Relaxed structures: GaAs0.375Sb0.625/In0.375Al0.3125Ga0.3125As on GaAs0.375Sb0.625(001)

Each layer is strained to the substrate's lattice, and an alloy is one quasirandom cell.

Bulk In0.375Al0.3125Ga0.3125As, strained in its (001) plane (5 Al, 16 As, 5 Ga and 6 In atoms), relaxed in r2SCAN+rVV10:
32
Lattice="8.3962 0 0 0 8.3962 0 0 0 11.3784" pbc="T T T"
Al 0.001 4.268 0.698
Al 4.197 4.25 0.716
Ga 4.195 8.317 0.725
In 8.395 8.328 0.708
As 2.108 4.307 2.044
As 6.289 4.313 2.043
As 2.19 8.294 2.16
As 6.201 8.295 2.162
Ga 2.135 6.263 3.546
Al 6.27 6.266 3.543
In 2.133 2.137 3.559
In 6.261 2.139 3.559
As 0.001 6.204 4.846
As 4.202 6.279 4.951
As 0 2.199 5.069
As 4.195 2.102 5.172
Al 0.001 4.27 6.387
Ga 4.196 4.26 6.403
Ga 4.195 8.323 6.413
In 8.395 8.33 6.398
As 2.108 4.306 7.74
As 6.289 4.312 7.74
As 2.191 8.294 7.848
As 6.2 8.295 7.849
In 6.257 2.136 9.249
Ga 2.139 6.266 9.236
Al 6.264 6.269 9.234
In 2.137 2.133 9.25
As 0.001 6.2 10.532
As 4.202 6.272 10.647
As 0 2.197 10.758
As 4.196 2.096 10.87

A superlattice of the two layers (8 Al, 35 As, 31 Ga, 9 In and 13 Sb atoms), relaxed in r2SCAN:
96
Lattice="8.3962 0 0 0 8.3962 0 0 0 34.8849" pbc="T T T"
Ga 0.106 4.234 0.81
Ga 4.101 4.204 0.817
Ga 0.107 8.363 0.812
Ga 4.102 8.391 0.779
As 2.109 4.206 2.275
Sb 6.294 4.208 2.268
As 2.119 8.39 2.262
Sb 6.286 8.389 2.255
Ga 2.164 6.3 3.646
Ga 2.105 2.099 3.671
Ga 6.298 2.098 3.81
Ga 6.202 6.301 3.8
As 0.026 2.098 5.125
As 4.174 2.101 5.118
As 4.153 6.3 5.145
Sb 0.019 6.301 5.204
Ga 4.177 0.012 6.506
Ga 4.177 4.191 6.506
Ga 0.011 0.134 6.619
Ga 0.012 4.067 6.618
Sb 2.128 0.045 8.133
Sb 6.261 0.041 8.134
Sb 2.13 4.157 8.137
Sb 6.26 4.16 8.137
Ga 2.095 6.302 9.625
Ga 2.204 2.098 9.743
Ga 6.302 6.301 9.673
Ga 6.18 2.099 9.781
Sb 0.026 2.103 11.229
As 4.16 2.092 11.217
Sb 0.035 6.301 11.238
Sb 4.168 6.307 11.213
Ga 4.114 0.115 12.699
Ga 4.109 4.087 12.662
Ga 0.108 0.015 12.812
Ga 0.106 4.191 12.812
As 2.149 0.047 14.215
Sb 6.271 0.055 14.224
As 2.168 4.162 14.191
Sb 6.246 4.154 14.195
Ga 2.229 6.295 15.521
Ga 2.135 2.114 15.673
Ga 6.139 6.294 15.673
Ga 6.284 2.117 15.842
Sb 0.024 6.21 16.963
As 0.047 2.191 17.098
As 4.147 6.299 17.104
As 4.167 2.088 17.177
Al 4.175 4.217 18.494
Ga 4.168 8.363 18.538
In 0.02 0.039 18.591
Al 0.025 4.147 18.585
As 2.135 4.264 19.909
As 6.265 4.269 19.862
As 2.207 8.319 20.038
As 6.183 8.318 19.989
In 6.236 2.132 21.438
Ga 2.141 6.255 21.39
Al 6.266 6.257 21.355
In 2.16 2.132 21.47
As 8.391 6.196 22.688
As 4.211 6.274 22.805
As 8.39 2.195 22.938
As 4.205 2.099 23.087
Ga 4.202 4.268 24.291
Al 8.395 4.269 24.255
Ga 4.2 8.309 24.303
In 8.394 8.319 24.269
As 2.106 4.307 25.626
As 6.295 4.315 25.626
As 2.19 8.29 25.74
As 6.206 8.29 25.741
In 6.26 2.14 27.143
Ga 2.142 6.26 27.137
Al 6.267 6.265 27.127
In 2.14 2.136 27.156
As 8.391 6.195 28.425
As 4.214 6.263 28.555
As 8.392 2.197 28.668
As 4.207 2.106 28.787
Al 4.21 4.257 30.038
Al 8.388 4.277 29.985
Ga 4.209 8.312 30.015
In 8.382 8.315 29.987
As 2.088 4.329 31.332
As 6.311 4.327 31.392
As 2.187 8.277 31.418
As 6.207 8.278 31.479
In 2.095 2.126 32.783
In 6.296 2.125 32.877
Ga 2.118 6.28 32.856
Al 6.282 6.279 32.922
As 0.042 6.301 34.256
As 4.16 6.274 34.286
As 0.044 2.099 34.401
As 4.151 2.118 34.38
